Relaxed structures from a DFT study of an O vacancy near the interface of HfO2/SiO2 on Si0.75Ge0.25(001) strained to Si

They can include metastable forms and reference structures, such as a clean host or a free molecule. Learned potentials proposed many of the starting structures, and made any amorphous part.

A periodic cell (Ge22H4Hf33O129Si100), relaxed in r2SCAN:
288
Lattice="10.8885 0 0 0 10.8885 0 1.0626 -0.3853 38.1647" pbc="T T T"
O 2.841 2.776 0.084
O 8.308 8.146 0.13
Si 4.05 3.87 0.228
Si 9.477 9.278 0.204
Si 1.594 1.757 0.332
Si 1.998 7.065 0.299
Si 4.066 9.399 0.282
Si 7.205 6.989 0.403
Si 7.502 1.808 0.493
Si 9.14 3.579 0.489
Ge 2.826 0.066 1.546
Si 0.242 8.146 1.505
Si 8.516 0.059 1.641
Si 5.676 2.783 1.614
Si 3.072 5.515 1.644
Ge 5.586 8.19 1.629
Ge 8.302 5.399 1.736
Ge 0.066 2.764 1.766
Si 4.291 1.385 2.943
Ge 1.554 4.222 2.999
Si 9.804 6.799 2.967
Si 1.517 9.533 2.974
Ge 7.016 9.623 2.972
Si 6.915 4.103 3.138
Si 4.334 6.819 3.114
Si 9.765 1.305 3.179
Si 5.609 0.051 4.377
Ge 2.927 2.746 4.361
Si 8.344 2.725 4.431
Si 0.198 5.518 4.438
Si 2.909 8.212 4.373
Ge 8.395 8.168 4.352
Si 0.256 -0.033 4.474
Si 5.65 5.487 4.518
Si 1.584 1.38 5.811
Si 6.971 1.379 5.755
Si 4.254 4.119 5.782
Si 9.731 4.108 5.786
Si 7.036 6.843 5.837
Si 1.561 6.866 5.758
Si 9.734 9.531 5.772
Si 4.279 9.561 5.775
Ge 8.35 0.012 7.135
Ge 5.606 2.732 7.143
Si 2.96 0.055 7.175
Si 0.204 2.745 7.169
Ge 2.901 5.492 7.159
Si 8.408 5.482 7.183
Si 5.646 8.21 7.178
Ge 11.061 8.162 7.169
Si 9.727 1.376 8.528
Ge 6.989 4.127 8.546
Ge 1.554 9.58 8.546
Si 4.288 1.392 8.59
Si 1.544 4.121 8.554
Si 4.299 6.83 8.553
Si 9.723 6.816 8.607
Si 7.002 9.556 8.569
Si 11.023 0.013 9.92
Si 5.686 0.057 9.941
Si 2.946 2.81 9.912
Si 5.618 5.478 9.946
Si 8.351 8.197 9.946
Ge 8.343 2.695 9.953
Si 11.106 5.47 9.957
Ge 2.933 8.181 9.963
Si 1.545 1.41 11.135
Si 9.702 4.118 11.255
Si 6.969 6.84 11.283
Si 4.349 9.582 11.265
Si 6.988 1.358 11.433
Si 4.304 4.131 11.377
Si 1.552 6.821 11.375
Si 9.678 9.553 11.365
Ge 2.945 0.113 12.507
Ge 11.05 2.683 12.538
Ge 8.332 5.466 12.654
Si 2.995 5.554 12.748
Ge 5.646 8.21 12.718
Si 11.049 8.186 12.721
Si 8.313 -0.037 12.829
Si 5.66 2.771 12.803
Ge 1.546 4.097 13.893
Si 1.624 9.609 13.879
Si 9.751 1.344 14.045
Si 4.275 1.338 14.074
Si 9.655 6.838 14.098
Si 7.005 4.168 14.193
Si 4.283 6.938 14.23
Ge 6.982 9.472 14.366
Si 2.629 2.513 15.219
Si 10.893 5.235 15.241
Si 0.521 0.217 15.277
Si 8.714 2.982 15.329
Si 3.215 8.778 15.377
Si 5.024 10.425 15.414
Si 6.079 5.988 15.462
Si 7.985 7.599 15.614
O 1.553 1.399 15.753
O 9.826 4.101 15.826
H 0.775 5.867 16.334
O 3.111 3.312 16.549
O 8.201 2.178 16.661
O 11.103 10.292 16.671
H 5.284 -0.024 16.816
O 2.379 8.668 16.826
O 5.412 5.661 16.938
O 8.608 7.801 17.155
Si 1.161 9.392 17.653
O 6.563 3.609 18.024
Si 2.669 3.404 18.101
Si 7.906 2.711 18.161
O 1.141 3.995 18.239
O 10.052 5.864 18.198
Si 5.433 4.739 18.258
Si 9.665 7.428 18.347
O 11.036 8.292 18.28
O 9.299 3.407 18.665
O 3.922 4.281 18.69
O 2.742 1.929 18.752
Si 10.56 4.452 18.827
O 1.849 10.298 18.813
O 7.439 1.516 19.125
O 6.015 5.595 19.499
Si 2.063 0.783 19.663
O 8.951 7.688 19.811
O 0.588 1.357 20.06
O 6.7 10.064 20.142
Si 7.553 0.549 20.405
O 10.773 4.691 20.401
O 9.156 0.28 20.569
O 2.926 0.549 21.007
Si 6.42 5.173 21.006
Si 10.41 1.05 21.211
O 7.86 4.507 21.265
Si 9.199 7.97 21.394
Hf 6.026 8.788 21.47
O 5.304 4.137 21.604
O 6.408 6.643 21.715
O 10.381 8.933 21.718
O 7.102 1.2 21.806
O 3.273 5.739 21.823
Hf 9.746 4.458 22.004
O 4.176 8.21 22.043
O 10.041 2.411 22.086
O 7.874 8.565 22.236
O 2.867 3.124 22.314
O 9.339 6.569 22.261
O 1.574 7.685 22.292
Si 3.905 4.345 22.354
O 11.059 0.267 22.478
Si 3.035 7.168 22.526
O 5.414 10.258 22.729
Hf 3.153 1.015 22.922
O 11.315 4.811 23.317
Hf 0.707 9.216 23.264
O 2.598 9.94 23.434
Hf 7.598 6.626 23.522
Hf 6.594 0.834 23.691
O 4.909 1.93 23.731
O 1.606 1.796 23.886
O 3.853 4.576 24.012
O 6.486 4.989 23.987
Hf 10.449 1.519 24.117
O 8.877 4.852 24.13
O 8.423 1.961 24.175
O 3.36 7.188 24.202
O 5.893 7.599 24.227
Hf 1.859 3.809 24.338
Hf 4.453 9.178 24.284
O 11.485 7.811 24.806
Hf 10.446 6.021 24.905
O 10.649 10.578 24.884
O 8.753 7.448 24.965
O 6.231 10.133 25.048
Hf 5.05 5.901 25.15
O 3.724 0.313 25.216
Hf 7.516 3.588 25.179
O 11.013 3.051 25.416
O 1.393 5.461 25.638
O 6.587 1.655 25.701
Hf 4.549 2.176 25.868
O 2.727 2.992 26.061
O 5.596 3.99 26.095
Hf 2.169 7.301 26.169
O 3.725 8.756 26.186
O 6.716 6.25 26.485
O 3.771 6.008 26.671
O 8.612 9.756 26.685
O 9.806 5.98 26.779
Hf 6.828 -0.261 26.915
Hf 10.533 10.404 26.944
O 1.463 0.758 27.005
Hf 8.308 7.571 26.955
O 1.288 9.1 27.025
O 8.006 3.739 27.071
Hf 3.029 10.457 27.061
O 9.932 1.436 27.189
Hf 0.948 2.698 27.319
O 4.697 0.877 27.508
O 6.501 8.801 27.716
Hf 6.519 4.898 28.057
O 1.955 6.889 28.231
O 9.978 7.93 28.189
O 7.272 1.116 28.348
O 10.398 3.893 28.363
Hf 8.885 2.474 28.537
O 2.249 3.774 28.479
O 4.911 3.658 28.624
Hf 3.388 5.455 28.655
O 8.032 6.154 28.714
Hf 9.964 5.835 28.916
O 5.233 6.375 29.008
O 2.778 9.704 29.024
O 10.63 10.319 29.029
Hf 0.842 8.495 29.137
Hf 5.603 1.865 29.362
O 0.931 1.85 29.505
Hf 5.769 8.315 29.548
O 7.307 3.449 29.563
O 5.414 10.47 29.817
O 3.734 1.492 30.054
O 11.079 6.919 30.275
O 9.284 1.861 30.433
Hf 2.361 2.954 30.36
O 2.907 5.098 30.541
O 7.387 8.194 30.524
Hf 10.905 0.472 30.742
Hf 3.61 10.347 30.678
O 9.543 4.649 30.894
O 4.406 8.455 31.048
O 0.924 9.345 31.045
O 5.856 2.487 31.397
Hf 7.933 3.226 31.553
O 1.951 0.841 31.758
O 1.058 3.671 31.813
Si 10.579 4.487 32.114
Si 7.714 8.388 32.094
O 3.506 3.365 32.228
O 7.074 4.912 32.226
Hf 11.167 7.852 32.3
O 9.885 0.075 32.435
O 2.395 7.197 32.419
O 9.174 7.824 32.359
O 7.466 9.934 32.472
Hf 2.516 5.168 32.618
Si 4.836 2.585 32.672
O 7.81 1.688 32.787
O 11.236 5.797 32.782
O 6.501 7.574 32.907
O 3.213 9.822 32.859
O 4.264 1.102 33.043
Si 8.412 0.229 33.08
Si 2.751 0.461 33.148
O 4.724 5.927 33.095
Hf 4.055 7.936 33.118
O 9.754 3.572 33.212
Si 6.374 5.921 33.241
O 5.442 3.308 34.004
O 11.197 8.71 34.09
O 1.924 0.769 34.464
O 2.438 5.175 34.581
O 8.264 0.049 34.705
O 7.184 5.823 34.654
Si 9.975 3.421 34.874
O 3.417 7.588 34.975
O 11.504 2.874 35.208
O 8.784 2.493 35.414
O 9.636 4.902 35.414
O 9.257 7.457 35.395
O 3.485 2.532 35.481
Si 5.112 2.786 35.531
Si 10.756 8.126 35.521
Si 1.953 1.952 35.584
Si 8.487 6.048 35.612
Si 2.437 6.428 35.601
Si 7.802 1.225 35.712
O 6.19 1.552 35.664
O 11.818 6.961 35.88
O 5.445 3.781 36.783
O 10.815 9.201 36.77
O 1.854 1.265 37.047
O 2.843 5.857 37.072
O 7.871 5.975 37.113
O 8.121 0.763 37.218
H 5.779 9.588 37.24
H 10.7 3.629 37.336
O 4.012 7.917 37.973

A periodic cell (Ge22H4Hf33O129Si100, charge -2), relaxed in r2SCAN:
288
Lattice="10.8885 0 0 0 10.8885 0 1.0626 -0.3853 38.1647" pbc="T T T"
O 2.836 2.768 0.046
O 8.305 8.138 0.091
Si 4.04 3.865 0.225
Si 9.469 9.275 0.2
Si 1.591 1.751 0.329
Si 1.99 7.062 0.297
Si 4.058 9.39 0.266
Si 7.199 6.988 0.399
Si 7.495 1.805 0.489
Si 9.134 3.572 0.476
Ge 2.821 0.056 1.533
Si 0.235 8.141 1.493
Si 8.504 0.053 1.631
Si 5.667 2.775 1.601
Si 3.059 5.509 1.633
Ge 5.578 8.188 1.617
Ge 8.298 5.394 1.721
Ge 0.06 2.76 1.756
Si 4.285 1.378 2.93
Ge 1.548 4.215 2.993
Si 9.8 6.794 2.954
Si 1.509 9.525 2.962
Ge 7.008 9.617 2.963
Si 6.909 4.094 3.121
Si 4.325 6.812 3.098
Si 9.757 1.297 3.166
Ge 2.924 2.739 4.348
Ge 8.393 8.163 4.338
Si 5.602 0.044 4.366
Si 8.333 2.716 4.418
Si 0.19 5.512 4.428
Si 2.9 8.202 4.361
Si 0.245 -0.043 4.459
Si 5.639 5.474 4.495
Si 6.962 1.372 5.747
Si 1.553 6.859 5.749
Si 1.577 1.37 5.787
Si 4.251 4.11 5.773
Si 9.721 4.099 5.771
Si 7.027 6.831 5.802
Si 9.725 9.526 5.767
Si 4.272 9.552 5.76
Ge 8.341 0.008 7.133
Si 0.2 2.731 7.142
Ge 5.594 2.721 7.138
Ge 2.896 5.481 7.148
Si 5.648 8.193 7.146
Si 2.949 0.049 7.152
Si 8.384 5.475 7.154
Ge 11.051 8.155 7.162
Si 9.728 1.379 8.516
Si 1.534 4.098 8.53
Ge 6.983 4.121 8.533
Si 4.31 6.821 8.525
Ge 1.55 9.582 8.53
Si 4.27 1.374 8.579
Si 9.692 6.804 8.579
Si 6.987 9.535 8.55
Si 5.66 0.019 9.92
Si 11.018 0.01 9.908
Ge 8.353 2.708 9.94
Si 2.927 2.79 9.905
Si 11.064 5.438 9.904
Si 5.61 5.465 9.934
Ge 2.956 8.187 9.919
Si 8.339 8.191 9.937
Si 1.526 1.399 11.151
Si 1.535 6.807 11.245
Si 9.688 4.134 11.277
Si 6.959 6.83 11.273
Si 4.346 9.553 11.287
Si 6.989 1.332 11.363
Si 4.288 4.112 11.361
Si 9.68 9.552 11.352
Ge 2.926 0.086 12.527
Ge 11.012 2.667 12.562
Si 11.094 8.153 12.633
Si 5.676 2.729 12.741
Ge 8.339 5.514 12.687
Si 2.92 5.557 12.654
Ge 5.644 8.167 12.748
Si 8.287 -0.039 12.799
Ge 1.536 4.105 13.878
Si 1.586 9.574 13.897
Si 4.284 1.341 14.055
Si 9.72 1.313 14.082
Si 6.957 4.169 14.122
Si 9.685 6.949 14.082
Si 4.206 6.861 14.164
Ge 7.04 9.416 14.361
Si 2.627 2.509 15.197
Si 10.862 5.269 15.189
Si 0.465 0.138 15.341
Si 8.667 3.025 15.281
Si 5.052 4.987 15.268
Si 3.252 8.744 15.324
Si 5.053 10.388 15.345
O 1.521 1.384 15.637
Si 9.086 8.726 15.57
O 9.782 4.143 15.788
H 0.753 5.842 16.315
O 8.114 2.288 16.65
O 3.02 3.208 16.624
H 5.256 -0.07 16.765
O 2.514 8.641 16.841
O 5.309 5.447 16.884
O 11.336 10.399 16.89
O 8.931 8.068 17.155
Si 1.369 9.376 17.734
Si 7.871 2.729 18.171
Si 2.608 3.359 18.154
O 6.462 3.519 18.25
O 10.09 5.926 18.218
O 1.084 3.948 18.294
Si 5.338 4.684 18.283
Si 9.84 7.523 18.363
O 11.279 8.274 18.432
O 9.239 3.477 18.683
O 3.831 4.258 18.774
Si 10.523 4.489 18.819
O 2.74 1.914 18.859
O 2.108 10.201 18.94
O 7.563 1.448 19.1
O 5.925 5.625 19.485
Si 2.13 0.72 19.727
O 9.052 7.737 19.821
O 0.602 1.199 20.067
O 6.697 10.061 20.152
Si 7.569 0.536 20.407
O 10.738 4.713 20.411
O 9.148 0.214 20.678
Si 6.38 5.178 20.968
O 2.967 0.56 21.104
Si 10.429 0.996 21.233
O 7.827 4.53 21.269
Si 9.216 7.969 21.405
Hf 6.019 8.773 21.446
O 5.286 4.136 21.61
O 6.372 6.635 21.714
O 7.077 1.219 21.789
O 10.358 8.943 21.826
O 3.26 5.743 21.851
Hf 9.721 4.439 21.987
O 10.063 2.388 22.076
O 4.171 8.218 22.094
O 7.857 8.534 22.223
O 9.343 6.559 22.271
O 1.565 7.688 22.334
O 2.844 3.134 22.363
Si 3.896 4.346 22.369
O 11.1 0.27 22.525
Si 3.026 7.17 22.553
O 5.449 10.235 22.736
Hf 3.15 1.022 22.992
O 11.292 4.796 23.326
Hf 0.714 9.224 23.316
Hf 7.588 6.605 23.496
O 2.611 9.934 23.489
Hf 6.598 0.839 23.673
O 4.924 1.944 23.744
O 1.595 1.808 23.941
O 3.855 4.577 24.032
O 6.473 4.979 24.003
Hf 10.446 1.531 24.122
O 8.862 4.848 24.139
O 8.418 1.971 24.167
O 3.355 7.18 24.23
O 5.895 7.585 24.242
Hf 1.852 3.82 24.348
Hf 4.471 9.165 24.28
O 11.47 7.816 24.845
Hf 10.435 6.021 24.896
O 10.637 10.592 24.91
O 8.733 7.438 24.957
O 6.228 10.139 25.056
O 3.726 0.34 25.232
Hf 7.513 3.588 25.184
Hf 5.049 5.904 25.162
O 10.996 3.066 25.437
O 1.384 5.471 25.642
O 6.592 1.658 25.709
Hf 4.55 2.19 25.876
O 2.723 3.004 26.083
O 5.6 3.999 26.125
Hf 2.167 7.307 26.179
O 3.727 8.762 26.194
O 6.706 6.26 26.506
O 3.766 6.009 26.685
O 8.607 9.757 26.691
O 9.794 5.983 26.776
Hf 6.82 -0.25 26.913
Hf 8.303 7.575 26.944
O 1.46 0.762 27.02
O 1.291 9.11 27.038
Hf 10.526 10.403 26.956
O 8.006 3.744 27.08
Hf 3.034 10.466 27.061
O 9.928 1.435 27.204
Hf 0.945 2.701 27.319
O 4.708 0.887 27.522
O 6.496 8.809 27.721
Hf 6.516 4.902 28.063
O 1.954 6.895 28.242
O 9.983 7.938 28.18
O 7.274 1.12 28.359
O 10.396 3.9 28.369
Hf 8.883 2.482 28.541
O 2.237 3.785 28.489
O 4.9 3.677 28.648
Hf 3.389 5.457 28.663
O 8.032 6.158 28.721
Hf 9.962 5.842 28.907
O 5.23 6.383 29.02
O 2.778 9.71 29.032
O 10.623 10.321 29.044
Hf 0.842 8.499 29.141
Hf 5.599 1.868 29.359
O 0.926 1.854 29.514
Hf 5.764 8.322 29.544
O 7.301 3.452 29.568
O 5.415 10.481 29.832
O 3.727 1.496 30.053
O 11.071 6.924 30.275
O 9.282 1.869 30.439
Hf 2.358 2.958 30.36
O 2.901 5.104 30.548
O 7.382 8.195 30.52
Hf 10.901 0.477 30.748
Hf 3.609 10.354 30.683
O 9.535 4.654 30.892
O 4.401 8.46 31.048
O 0.921 9.347 31.052
O 5.847 2.493 31.397
Hf 7.927 3.229 31.554
O 1.948 0.84 31.76
O 1.049 3.671 31.812
Si 10.57 4.488 32.112
Si 7.707 8.388 32.09
O 3.496 3.364 32.23
O 7.066 4.918 32.215
Hf 11.161 7.854 32.301
O 9.877 0.078 32.436
O 2.385 7.198 32.417
O 9.167 7.824 32.353
O 7.459 9.935 32.463
Hf 2.505 5.168 32.619
Si 4.829 2.588 32.671
O 7.797 1.686 32.779
O 11.228 5.796 32.78
O 6.494 7.576 32.903
O 3.21 9.822 32.862
O 4.261 1.1 33.035
Si 8.402 0.229 33.078
Si 2.747 0.461 33.149
O 4.718 5.928 33.089
Hf 4.047 7.935 33.117
O 9.74 3.571 33.204
Si 6.367 5.922 33.236
O 5.437 3.31 33.999
O 11.185 8.717 34.082
O 1.915 0.766 34.459
O 2.435 5.176 34.576
O 7.178 5.822 34.645
O 8.249 0.047 34.698
Si 9.964 3.419 34.871
O 3.407 7.587 34.967
O 11.495 2.871 35.187
O 8.769 2.49 35.395
O 9.626 4.902 35.4
O 9.248 7.456 35.372
O 3.474 2.533 35.456
Si 5.102 2.788 35.53
Si 10.744 8.13 35.516
O 6.176 1.548 35.649
Si 1.944 1.951 35.581
Si 8.478 6.049 35.609
Si 2.427 6.427 35.601
Si 7.789 1.222 35.71
O 11.805 6.958 35.853
O 5.437 3.785 36.771
O 10.808 9.202 36.757
O 1.847 1.262 37.036
O 2.827 5.853 37.064
O 7.86 5.975 37.101
O 8.114 0.758 37.206
H 5.764 9.574 37.215
H 10.684 3.607 37.311
O 4.008 7.905 37.944

A periodic cell (Ge22H4Hf33O129Si100), relaxed in HSE06:
288
Lattice="10.8885 0 0 0 10.8885 0 1.0626 -0.3853 38.1647" pbc="T T T"
O 2.835 2.762 0.109
Si 4.041 3.855 0.241
O 8.304 8.138 0.155
Si 9.472 9.266 0.216
Si 1.591 1.742 0.344
Si 1.991 7.063 0.304
Si 4.056 9.393 0.293
Si 7.198 6.984 0.414
Si 7.489 1.799 0.509
Si 9.123 3.564 0.508
Si 0.236 8.135 1.515
Si 8.506 0.047 1.648
Ge 2.818 0.056 1.562
Si 5.666 2.772 1.629
Si 3.062 5.507 1.645
Ge 5.574 8.18 1.639
Ge 8.29 5.388 1.748
Ge 0.055 2.751 1.774
Si 4.283 1.375 2.954
Ge 1.544 4.215 3.001
Si 9.798 6.788 2.972
Si 1.506 9.522 2.984
Ge 7.005 9.614 2.978
Si 6.902 4.093 3.149
Si 4.324 6.805 3.121
Si 9.754 1.291 3.185
Si 5.599 0.041 4.383
Ge 2.915 2.738 4.362
Si 8.335 2.715 4.433
Si 0.187 5.506 4.442
Si 2.9 8.201 4.376
Ge 8.386 8.156 4.353
Si 0.246 -0.044 4.48
Si 5.639 5.477 4.525
Si 1.573 1.371 5.813
Si 6.961 1.37 5.754
Si 4.242 4.109 5.784
Si 9.721 4.097 5.786
Si 7.027 6.833 5.839
Si 1.551 6.856 5.756
Si 9.724 9.52 5.773
Si 4.269 9.551 5.776
Ge 8.34 0.003 7.132
Ge 5.595 2.722 7.14
Si 2.951 0.047 7.172
Si 11.082 2.736 7.167
Ge 2.889 5.484 7.157
Si 8.399 5.472 7.18
Si 5.637 8.2 7.176
Ge 11.05 8.151 7.167
Si 9.718 1.367 8.523
Ge 6.979 4.118 8.542
Si 4.29 6.822 8.547
Ge 1.545 9.571 8.542
Si 4.277 1.382 8.587
Si 1.532 4.111 8.55
Si 9.713 6.804 8.604
Si 6.991 9.547 8.565
Si 5.677 0.048 9.934
Si 11.012 0.004 9.913
Ge 8.333 2.685 9.947
Si 2.936 2.803 9.904
Si 5.607 5.469 9.937
Si 8.341 8.189 9.937
Si 11.097 5.461 9.951
Ge 2.925 8.173 9.957
Si 1.534 1.401 11.122
Si 9.694 4.11 11.244
Si 6.957 6.833 11.267
Si 4.343 9.574 11.256
Si 6.977 1.349 11.426
Si 4.294 4.124 11.367
Si 1.543 6.813 11.367
Si 9.667 9.544 11.354
Ge 2.937 0.107 12.493
Ge 11.039 2.673 12.524
Ge 8.32 5.461 12.635
Si 2.992 5.552 12.735
Ge 5.64 8.202 12.706
Si 11.039 8.178 12.706
Si 8.303 -0.047 12.816
Si 5.649 2.764 12.79
Ge 1.54 4.093 13.873
Si 1.616 9.599 13.861
Si 9.739 1.334 14.031
Si 4.266 1.331 14.06
Si 9.642 6.832 14.078
Si 6.995 4.165 14.172
Si 4.279 6.932 14.219
Ge 6.977 9.461 14.351
Si 2.619 2.506 15.2
Si 10.877 5.226 15.213
Si 0.515 0.209 15.254
Si 8.699 2.976 15.307
Si 6.08 5.986 15.447
Si 3.21 8.774 15.355
Si 5.017 10.415 15.391
Si 7.983 7.595 15.6
O 1.542 1.393 15.717
O 9.809 4.095 15.789
H 0.747 5.854 16.314
O 3.087 3.3 16.535
O 8.184 2.182 16.641
O 11.107 10.291 16.651
H 5.275 -0.037 16.793
O 2.381 8.671 16.806
O 5.425 5.653 16.924
O 8.612 7.798 17.138
Si 1.165 9.395 17.632
O 6.545 3.593 18.019
Si 7.897 2.711 18.142
Si 2.653 3.407 18.085
O 1.131 4.005 18.23
Si 5.426 4.732 18.243
O 10.058 5.876 18.189
Si 9.669 7.437 18.331
O 11.038 8.3 18.258
O 9.284 3.425 18.631
O 2.719 1.94 18.748
O 3.911 4.284 18.66
Si 10.549 4.459 18.812
O 1.853 10.303 18.789
O 7.451 1.514 19.111
O 6.003 5.579 19.49
Si 2.049 0.784 19.647
O 8.964 7.701 19.797
O 0.57 1.334 20.05
O 6.685 10.071 20.129
Si 7.541 0.551 20.394
O 10.747 4.679 20.388
O 9.14 0.276 20.575
O 2.913 0.56 20.99
Si 6.401 5.173 21
Si 10.397 1.044 21.206
O 7.836 4.511 21.275
Si 9.193 7.967 21.383
Hf 6.014 8.787 21.451
O 5.283 4.148 21.603
O 6.387 6.644 21.701
O 10.365 8.925 21.741
O 7.082 1.2 21.791
O 3.257 5.751 21.829
Hf 9.729 4.457 21.997
O 4.17 8.216 22.039
O 10.033 2.406 22.077
O 9.322 6.564 22.243
O 7.859 8.552 22.211
O 2.855 3.139 22.318
O 1.573 7.702 22.294
Si 3.889 4.36 22.357
O 11.045 0.267 22.475
Si 3.029 7.182 22.528
O 5.426 10.244 22.729
Hf 3.13 1.026 22.903
O 11.287 4.805 23.318
Hf 0.703 9.224 23.268
O 2.599 9.954 23.427
Hf 7.583 6.628 23.508
Hf 6.583 0.838 23.678
O 4.885 1.913 23.72
O 1.59 1.809 23.869
O 3.841 4.586 24.011
O 6.475 4.997 23.993
Hf 10.44 1.53 24.107
O 8.861 4.859 24.122
O 8.41 1.97 24.169
O 3.354 7.202 24.2
O 5.884 7.598 24.228
Hf 1.845 3.817 24.34
Hf 4.449 9.187 24.285
O 11.474 7.819 24.806
Hf 10.43 6.027 24.898
O 10.645 10.596 24.885
O 8.739 7.438 24.956
O 6.224 10.146 25.048
O 3.714 0.311 25.229
Hf 7.501 3.595 25.18
Hf 5.043 5.904 25.156
O 11.01 3.047 25.416
O 1.378 5.472 25.623
O 6.57 1.667 25.68
Hf 4.534 2.171 25.855
O 2.714 2.993 26.052
O 5.583 3.992 26.096
Hf 2.159 7.306 26.169
O 3.71 8.762 26.183
O 6.703 6.253 26.492
O 3.756 6.016 26.671
O 8.612 9.758 26.683
O 9.794 5.988 26.774
Hf 6.829 -0.256 26.911
Hf 10.532 10.417 26.943
O 1.46 0.76 27.015
Hf 8.303 7.57 26.952
O 1.281 9.107 27.031
O 7.986 3.74 27.075
Hf 3.022 10.458 27.07
O 9.932 1.444 27.201
Hf 0.939 2.698 27.321
O 4.691 0.891 27.505
O 6.506 8.814 27.722
Hf 6.512 4.906 28.062
O 1.944 6.891 28.227
O 9.973 7.922 28.189
O 7.26 1.128 28.338
O 10.387 3.899 28.362
Hf 8.874 2.483 28.54
O 2.243 3.773 28.48
O 4.908 3.675 28.639
Hf 3.38 5.457 28.655
O 8.027 6.159 28.711
Hf 9.96 5.843 28.911
O 5.218 6.389 29.007
O 2.773 9.704 29.034
O 10.626 10.316 29.025
Hf 0.833 8.497 29.136
Hf 5.594 1.871 29.361
O 0.923 1.855 29.518
O 7.299 3.449 29.57
Hf 5.768 8.326 29.552
O 5.403 10.474 29.808
O 3.73 1.497 30.058
O 11.069 6.921 30.273
O 9.268 1.854 30.428
Hf 2.356 2.959 30.363
O 2.891 5.094 30.537
O 7.38 8.208 30.535
Hf 10.893 0.47 30.741
Hf 3.609 10.355 30.683
O 9.545 4.631 30.916
O 0.901 9.343 31.043
O 4.415 8.473 31.059
O 5.856 2.479 31.406
Hf 7.93 3.224 31.56
O 1.947 0.831 31.76
O 1.066 3.67 31.826
Si 10.585 4.478 32.131
Si 7.717 8.394 32.1
O 3.513 3.375 32.22
O 7.074 4.906 32.246
Hf 11.163 7.849 32.303
O 9.883 0.082 32.437
O 2.4 7.2 32.422
O 9.174 7.83 32.356
O 7.471 9.937 32.487
Hf 2.519 5.173 32.619
Si 4.831 2.584 32.673
O 7.819 1.691 32.795
O 11.244 5.796 32.776
O 6.511 7.575 32.913
O 3.214 9.826 32.861
O 4.25 1.106 33.039
Si 8.416 0.232 33.089
O 4.735 5.94 33.103
Hf 4.059 7.94 33.124
Si 2.743 0.46 33.151
O 9.776 3.57 33.239
Si 6.382 5.926 33.251
O 5.427 3.296 34.013
O 11.186 8.698 34.097
O 1.919 0.771 34.465
O 2.445 5.188 34.58
O 8.268 0.051 34.712
O 7.189 5.83 34.664
Si 9.984 3.415 34.898
O 3.423 7.595 34.98
O 11.51 2.867 35.241
O 8.797 2.481 35.429
O 9.628 4.889 35.439
O 9.265 7.443 35.411
O 3.486 2.512 35.497
Si 5.11 2.771 35.54
Si 10.758 8.119 35.53
Si 1.954 1.937 35.599
Si 8.487 6.042 35.627
Si 2.446 6.436 35.602
Si 7.807 1.222 35.721
O 6.197 1.548 35.664
O 11.83 6.966 35.885
O 5.439 3.756 36.799
O 10.81 9.185 36.785
O 1.864 1.24 37.056
O 2.846 5.864 37.074
O 7.865 5.977 37.124
O 8.11 0.766 37.23
H 5.769 9.583 37.252
H 10.675 3.61 37.352
O 3.998 7.92 37.989
